Relaxed structures: R3m InGaZnO4(11-20) on Fm-3m PbSe(111)

2 cells of InGaZnO4(11-20) on 6 of PbSe(111), with [1-10-1] along [10-1]; the film is strained by +1.6% and −1.7% in the plane and +0.4% along its normal. The learned potential PET-MAD placed the film on the substrate, for up to three pairs of terminations. DFT then relaxed up to 6 Å on each side of the interface, with the rest of the substrate held and the rest of the film rigid, and the same atoms of each slab alone.

The interface (22 Ga, 22 In, 88 O, 42 Pb, 42 Se and 22 Zn atoms), relaxed in r2SCAN+rVV10:
238
Lattice="-8.6904 0 0 -2.1726 -11.2891 0 0 0 56" pbc="T T F"
Pb -6.622 -8.842 6.723
Pb -8.795 -5.079 6.723
Pb -2.277 -1.316 6.723
Se -4.435 -10.086 8.099
Se -6.608 -6.323 8.099
Se -8.78 -2.56 8.099
Se -8.627 -9.99 8.217
Se -2.109 -6.227 8.217
Se -4.281 -2.464 8.217
Pb -8.749 -7.553 9.898
Pb -2.231 -3.79 9.898
Pb -4.404 -0.027 9.898
Pb -4.356 -7.538 10.035
Pb -6.529 -3.775 10.035
Pb -0.011 -0.013 10.035
Se -2.224 -8.81 11.723
Se -4.397 -5.048 11.723
Se -6.569 -1.284 11.723
Se -6.464 -8.747 11.791
Se -8.637 -4.984 11.791
Se -2.119 -1.221 11.791
Pb -8.69 -10.035 13.533
Pb -4.345 -10.035 13.533
Pb -6.518 -6.272 13.533
Pb -2.173 -6.272 13.533
Pb -8.69 -2.509 13.533
Pb -4.345 -2.509 13.533
Se -8.69 -7.526 15.307
Se -4.345 -7.526 15.307
Se -6.518 -3.763 15.307
Se -2.173 -3.763 15.307
Se -4.345 0 15.307
Se 0 0 15.307
Pb -6.518 -8.78 17.081
Pb -2.173 -8.78 17.081
Pb -8.69 -5.017 17.081
Pb -4.345 -5.017 17.081
Pb -6.518 -1.254 17.081
Pb -2.173 -1.254 17.081
Se -8.69 -10.035 18.855
Se -4.345 -10.035 18.855
Se -6.518 -6.272 18.855
Se -2.173 -6.272 18.855
Se -8.69 -2.509 18.855
Se -4.345 -2.509 18.855
Pb -8.69 -7.526 20.629
Pb -4.345 -7.526 20.629
Pb -6.518 -3.763 20.629
Pb -2.173 -3.763 20.629
Pb -4.345 0 20.629
Pb 0 0 20.629
Se -6.518 -8.78 22.403
Se -2.173 -8.78 22.403
Se -8.69 -5.017 22.403
Se -4.345 -5.017 22.403
Se -6.518 -1.254 22.403
Se -2.173 -1.254 22.403
Pb -8.69 -10.035 24.177
Pb -4.345 -10.035 24.177
Pb -6.518 -6.272 24.177
Pb -2.173 -6.272 24.177
Pb -8.69 -2.509 24.177
Pb -4.345 -2.509 24.177
Se -4.315 -7.4 25.884
Se -8.751 -7.466 25.953
Se -6.533 -3.843 25.987
Se -2.25 -3.746 25.976
Se -8.614 -0.069 25.967
Se -4.335 -0.015 25.955
Pb -8.643 -5.14 27.557
Pb -6.453 -1.287 27.604
Pb -2.285 -8.76 27.741
Pb -6.389 -8.727 27.651
Pb -4.238 -5.055 27.892
Pb -1.943 -1.147 28.138
Se -8.67 -10.001 28.979
Se -6.667 -6.16 29.518
Se -4.45 -9.884 29.561
Se -2.408 -6.589 29.746
Se -3.938 -2.603 29.891
Se -8.466 -1.514 30.074
Pb -0.913 -4.043 30.638
Pb -6.558 -11.211 30.75
Pb -8.377 -7.924 30.759
O -6.706 -7.911 32.449
O -8.79 -5.329 32.54
O -1.885 -3.009 32.463
O -3.089 -8.428 32.582
In -1.788 -6.791 32.556
Ga -3.728 -2.429 32.569
O -5.558 -2.016 32.63
In -0.735 -1.039 32.553
O -3.047 -0.63 32.625
O -10.072 -10.844 32.651
Ga -4.845 -7.956 32.716
O -4.755 -6.106 32.664
Zn -6.844 -5.817 32.658
Zn -6.247 -0.293 32.939
O -9.404 -7.948 34.129
O -8.366 -2.289 34.101
Ga -5.391 -10.904 34.237
O -7.314 -10.54 34.167
In -2.131 -9.601 34.174
Zn -7.513 -8.551 34.205
O -2.441 -5.644 34.193
Ga -4.369 -5.201 34.232
In -0.976 -4.014 34.178
O -3.926 -3.372 34.239
Zn -6.459 -2.838 34.186
O -5.114 -9.015 34.298
O -6.324 -4.78 34.269
O -3.504 -11.243 34.356
O -6.807 -7.637 35.841
O -1.848 -2.827 35.85
O -5.709 -2.013 35.848
O -9.909 -10.769 35.875
O -2.951 -8.448 35.867
Ga -4.858 -8.038 35.89
In -1.544 -6.819 35.861
O -4.529 -6.158 35.882
Zn -6.981 -5.66 35.91
O -8.874 -5.147 35.859
Ga -3.76 -2.414 35.866
In -0.425 -1.169 35.871
O -3.473 -0.535 35.898
Zn -5.858 -0.03 35.91
Ga -5.396 -10.859 37.523
O -7.319 -10.448 37.523
In -2.1 -9.639 37.523
O -5.053 -8.973 37.523
Zn -7.483 -8.449 37.523
O -9.396 -7.969 37.523
O -2.416 -5.645 37.523
Ga -4.31 -5.215 37.523
O -6.232 -4.803 37.523
In -1.014 -3.995 37.523
O -3.967 -3.329 37.523
Zn -6.396 -2.805 37.523
O -8.31 -2.325 37.523
O -1.329 -0.001 37.523
Zn -8.026 -11.272 39.185
O -9.939 -10.792 39.184
O -2.959 -8.467 39.184
Ga -4.853 -8.037 39.184
O -6.775 -7.625 39.184
In -1.557 -6.817 39.184
O -4.51 -6.151 39.184
Zn -6.94 -5.627 39.185
O -8.853 -5.147 39.184
O -1.873 -2.823 39.184
Ga -3.767 -2.392 39.184
O -5.689 -1.981 39.184
In -0.47 -1.172 39.184
O -3.424 -0.506 39.184
Ga -5.396 -10.859 40.846
O -7.319 -10.448 40.846
In -2.1 -9.639 40.845
O -5.053 -8.973 40.846
Zn -7.483 -8.449 40.846
O -9.396 -7.969 40.846
O -2.416 -5.645 40.846
Ga -4.31 -5.215 40.846
O -6.232 -4.803 40.846
In -1.014 -3.995 40.845
O -3.967 -3.329 40.846
Zn -6.396 -2.805 40.846
O -8.31 -2.325 40.846
O -1.329 -0.001 40.846
Zn -8.026 -11.272 42.508
O -9.939 -10.792 42.507
O -2.959 -8.467 42.507
Ga -4.853 -8.037 42.507
O -6.775 -7.625 42.507
In -1.557 -6.817 42.507
O -4.51 -6.151 42.507
Zn -6.94 -5.627 42.508
O -8.853 -5.147 42.507
O -1.873 -2.823 42.507
Ga -3.767 -2.392 42.507
O -5.689 -1.981 42.507
In -0.47 -1.172 42.507
O -3.424 -0.506 42.507
Ga -5.396 -10.859 44.169
O -7.319 -10.448 44.168
In -2.1 -9.639 44.168
O -5.053 -8.973 44.169
Zn -7.483 -8.449 44.169
O -9.396 -7.969 44.169
O -2.416 -5.645 44.169
Ga -4.31 -5.215 44.169
O -6.232 -4.803 44.168
In -1.014 -3.995 44.168
O -3.967 -3.329 44.169
Zn -6.396 -2.805 44.169
O -8.31 -2.325 44.169
O -1.329 -0.001 44.169
O -9.897 -10.771 45.831
O -2.94 -8.438 45.84
Ga -4.849 -8.037 45.798
In -1.482 -6.823 45.8
O -4.617 -6.143 45.815
Zn -6.925 -5.668 45.808
O -8.811 -5.127 45.831
O -1.854 -2.793 45.84
Ga -3.763 -2.392 45.798
In -0.396 -1.179 45.8
O -3.531 -0.498 45.815
Zn -5.838 -0.024 45.808
O -6.829 -7.664 45.865
O -5.742 -2.019 45.865
O -3.516 -11.207 47.245
O -2.43 -5.563 47.245
O -5.089 -8.978 47.412
O -4.003 -3.334 47.412
Ga -5.424 -10.838 47.48
Ga -4.337 -5.193 47.48
O -7.372 -10.521 47.592
In -2.108 -9.646 47.57
Zn -7.489 -8.527 47.569
O -9.424 -7.997 47.567
O -6.285 -4.877 47.592
In -1.022 -4.002 47.57
Zn -6.403 -2.882 47.569
O -8.338 -2.353 47.567
Zn -7.289 -5.95 48.873
Zn -6.202 -0.305 48.873
Ga -4.796 -7.877 48.961
In -1.954 -6.742 48.977
Ga -3.71 -2.232 48.961
In -0.868 -1.097 48.977
O -10.151 -11.055 49.137
O -4.157 -6.123 49.085
O -9.065 -5.41 49.137
O -3.07 -0.478 49.085
O -3.056 -8.514 49.24
O -6.611 -7.688 49.197
O -1.97 -2.869 49.24
O -5.525 -2.044 49.197

The strained slab of R3m InGaZnO4(11-20) alone (22 Ga, 22 In, 88 O and 22 Zn atoms), relaxed in r2SCAN+rVV10:
154
Lattice="-8.6904 0 0 -2.1726 -11.2891 0 0 0 30.24" pbc="T T F"
O -3.041 -8.483 6.735
O -1.954 -2.839 6.735
O -10.135 -11.024 6.831
O -6.592 -7.655 6.771
O -9.049 -5.379 6.831
O -5.506 -2.011 6.772
O -4.148 -6.098 6.891
O -3.062 -0.453 6.891
Ga -4.779 -7.85 7.007
In -1.94 -6.708 6.993
Ga -3.693 -2.205 7.007
In -0.853 -1.064 6.993
Zn -7.272 -5.917 7.099
Zn -6.186 -0.273 7.099
O -7.354 -10.485 8.378
In -2.09 -9.613 8.4
Zn -7.48 -8.491 8.397
O -9.409 -7.959 8.393
O -6.268 -4.841 8.378
In -1.003 -3.968 8.4
Zn -6.393 -2.846 8.398
O -8.323 -2.314 8.393
Ga -5.407 -10.807 8.49
Ga -4.321 -5.162 8.489
O -5.07 -8.949 8.555
O -3.984 -3.305 8.555
O -3.499 -11.179 8.718
O -2.413 -5.535 8.718
O -9.882 -10.735 10.133
O -2.924 -8.406 10.125
O -6.808 -7.632 10.1
O -8.796 -5.09 10.133
O -1.838 -2.762 10.125
O -5.722 -1.987 10.101
Zn -8.001 -11.279 10.158
Ga -4.833 -8.005 10.167
In -1.462 -6.792 10.166
O -4.597 -6.112 10.152
Zn -6.914 -5.634 10.158
Ga -3.746 -2.36 10.167
In -0.376 -1.147 10.166
O -3.511 -0.467 10.152
O -3.485 -11.258 11.796
Ga -5.379 -10.828 11.796
O -7.301 -10.416 11.796
In -2.083 -9.608 11.796
O -5.036 -8.942 11.797
Zn -7.466 -8.418 11.797
O -9.379 -7.938 11.796
O -2.398 -5.614 11.796
Ga -4.293 -5.183 11.796
O -6.215 -4.771 11.796
In -0.996 -3.963 11.796
O -3.95 -3.297 11.797
Zn -6.379 -2.773 11.797
O -8.292 -2.293 11.796
Zn -8.009 -11.24 13.459
O -9.922 -10.76 13.458
O -2.942 -8.436 13.458
Ga -4.836 -8.005 13.458
O -6.758 -7.594 13.458
In -1.54 -6.785 13.458
O -4.493 -6.119 13.458
Zn -6.922 -5.595 13.459
O -8.835 -5.115 13.458
O -1.855 -2.791 13.458
Ga -3.75 -2.361 13.458
O -5.672 -1.949 13.458
In -0.453 -1.141 13.458
O -3.407 -0.475 13.458
O -3.485 -11.258 15.119
Ga -5.379 -10.828 15.119
O -7.301 -10.416 15.119
In -2.083 -9.608 15.119
O -5.036 -8.942 15.12
Zn -7.466 -8.418 15.12
O -9.379 -7.938 15.119
O -2.398 -5.614 15.119
Ga -4.293 -5.183 15.119
O -6.215 -4.771 15.119
In -0.996 -3.963 15.119
O -3.95 -3.297 15.12
Zn -6.379 -2.773 15.12
O -8.292 -2.293 15.119
Zn -8.009 -11.24 16.782
O -9.922 -10.76 16.781
O -2.942 -8.436 16.781
Ga -4.836 -8.005 16.781
O -6.758 -7.594 16.781
In -1.54 -6.785 16.781
O -4.493 -6.119 16.781
Zn -6.922 -5.595 16.782
O -8.835 -5.115 16.781
O -1.855 -2.791 16.781
Ga -3.75 -2.361 16.781
O -5.672 -1.949 16.781
In -0.453 -1.141 16.781
O -3.407 -0.475 16.781
O -3.485 -11.258 18.442
Ga -5.379 -10.828 18.442
O -7.301 -10.416 18.442
In -2.083 -9.608 18.442
O -5.036 -8.942 18.443
Zn -7.466 -8.418 18.443
O -9.379 -7.938 18.442
O -2.398 -5.614 18.442
Ga -4.293 -5.183 18.442
O -6.215 -4.771 18.442
In -0.996 -3.963 18.442
O -3.95 -3.297 18.443
Zn -6.379 -2.773 18.443
O -8.292 -2.293 18.442
Zn -7.994 -11.281 20.082
O -9.88 -10.74 20.105
O -2.923 -8.406 20.114
Ga -4.832 -8.005 20.072
O -6.811 -7.632 20.139
In -1.465 -6.791 20.074
O -4.6 -6.111 20.089
Zn -6.907 -5.637 20.082
O -8.794 -5.095 20.105
O -1.837 -2.761 20.114
Ga -3.746 -2.36 20.072
O -5.725 -1.988 20.139
In -0.379 -1.147 20.074
O -3.514 -0.467 20.089
O -3.499 -11.176 21.519
O -2.413 -5.531 21.519
O -5.072 -8.947 21.686
O -3.986 -3.302 21.686
Ga -5.407 -10.806 21.754
In -2.091 -9.614 21.844
Zn -7.472 -8.495 21.843
O -9.407 -7.966 21.841
Ga -4.32 -5.162 21.754
In -1.005 -3.97 21.844
Zn -6.385 -2.851 21.843
O -8.321 -2.321 21.841
O -7.354 -10.489 21.865
O -6.268 -4.845 21.865
Zn -7.272 -5.918 23.147
Zn -6.185 -0.274 23.147
Ga -4.779 -7.845 23.234
Ga -3.693 -2.201 23.234
In -1.937 -6.71 23.251
In -0.851 -1.066 23.251
O -10.134 -11.023 23.411
O -4.139 -6.091 23.359
O -9.048 -5.378 23.411
O -3.053 -0.446 23.359
O -3.039 -8.482 23.514
O -6.594 -7.657 23.471
O -1.953 -2.838 23.514
O -5.508 -2.012 23.471
